Relaxed crystal structures

CdBeSiO4 (I-4), relaxed in r2SCAN:
{"group": "I-4", "cell": {"a": 4.688, "c": 7.183}, "sites": [["Cd", "2b", 0, 0, 0.5], ["Be", "2c", 0, 0.5, 0.25], ["Si", "2a", 0, 0, 0], ["O", "8g", 0.1451, 0.2497, 0.1268]]}

CdAl2O4 (I-4), relaxed in r2SCAN:
{"group": "I-4", "cell": {"a": 4.826, "c": 8.003}, "sites": [["Cd", "2b", 0, 0, 0.5], ["Al", "2c", 0, 0.5, 0.25], ["Al", "2a", 0, 0, 0], ["O", "8g", 0.1644, 0.2568, 0.1216]]}

CdAlBO4 (I-4), relaxed in r2SCAN:
{"group": "I-4", "cell": {"a": 4.751, "c": 7.015}, "sites": [["Cd", "2b", 0, 0, 0.5], ["B", "2c", 0, 0.5, 0.25], ["Al", "2a", 0, 0, 0], ["O", "8g", 0.1382, 0.2812, 0.1336]]}

CdBeSi2O6 (C222), relaxed in r2SCAN:
{"group": "C222", "cell": {"a": 5.398, "b": 8.907, "c": 5.299}, "sites": [["Cd", "2a", 0, 0, 0], ["Be", "2b", 0.5, 0, 0], ["Si", "4k", 0.25, 0.25, 0.3385], ["O", "8l", 0.316, 0.1045, 0.1704], ["O", "4h", 0, 0.2079, 0.5]]}

CdZr(BO3)2 (R-3), relaxed in r2SCAN:
{"group": "R-3", "cell": {"a": 4.912, "c": 15.759}, "sites": [["Cd", "3a", 0, 0, 0], ["Zr", "3b", 0, 0, 0.5], ["B", "6c", 0, 0, 0.2461], ["O", "18f", 0.2656, -0.0272, 0.2456]]}
